Relaxed structures from a DFT study of cleavage through a sheet of Fe on Co sites in the (0001) plane of Co (P63/mmc); 4.78 Fe per nm² or 1 per 4 primitive cells of the plane, neutral cell, cut between atomic planes 1.98 Å apart

They can include metastable forms, forms that only their symmetry keeps from distorting, and reference structures, such as a clean host or a free molecule. Many lattices were held, and may come from another functional. Learned potentials proposed many of the starting structures, and made any amorphous part.

A slab (31 Co and 1 Fe atoms, net moment 52.6 μB), relaxed in PBEsol with the first 8 atoms held:
32
Lattice="4.9146 0 0 2.4573 4.2562 0 0 0 26.4" pbc="T T F"
Co 1.228 0.709 12.203
Co 3.686 0.709 12.203
Co 2.457 2.837 12.203
Co 4.914 2.837 12.203
Co 2.457 1.419 14.188
Co 4.914 1.419 14.188
Co 3.686 3.547 14.188
Co 6.143 3.547 14.188
Co 2.457 1.419 6.295
Co 4.914 1.419 6.295
Co 3.686 3.547 6.295
Co 6.143 3.547 6.295
Co 1.228 0.709 8.224
Co 3.686 0.709 8.223
Co 2.457 2.837 8.224
Co 4.914 2.837 8.224
Co 2.458 1.418 10.238
Co 4.914 1.418 10.238
Co 3.686 3.547 10.237
Co 6.143 3.547 10.238
Co 1.228 0.71 16.156
Co 3.686 0.709 16.16
Co 2.456 2.837 16.156
Co 4.915 2.837 16.156
Co 2.458 1.418 18.158
Co 4.914 1.418 18.158
Co 3.686 3.547 18.17
Co 6.143 3.548 18.158
Co 1.228 0.711 20.106
Co 2.455 2.836 20.106
Co 4.916 2.836 20.106
Fe 3.686 0.709 20.164

A periodic cell of the crystal with a sheet of the guest (Co31Fe, net moment 50.6 μB), relaxed in PBEsol with its height free:
{"group": "P-6m2", "cell": {"a": 4.915, "c": 15.919}, "sites": [["Co", "1c", "1/3", "2/3", 0], ["Co", "2h", "1/3", "2/3", 0.2499], ["Co", "2i", "2/3", "1/3", 0.1248], ["Co", "2i", "2/3", "1/3", 0.3754], ["Co", "3j", 0.3331, 0.1666, 0], ["Co", "3k", 0.3337, 0.1668, 0.5], ["Co", "6n", 0.1663, 0.3325, 0.3737], ["Co", "6n", 0.1666, 0.3333, 0.1247], ["Co", "6n", 0.3334, 0.1667, 0.2493], ["Fe", "1d", "1/3", "2/3", 0.5]]}
